Relaxed crystal structures

Fe3Si (I-42m), relaxed in r2SCAN:
{"group": "I-42m", "cell": {"a": 9.115, "c": 4.525}, "sites": [["Fe", "8f", 0.355, 0, 0], ["Fe", "8i", 0.0894, 0.0894, 0.2271], ["Fe", "8i", 0.2058, 0.2058, 0.7803], ["Si", "8g", 0.288, 0, 0.5]]}
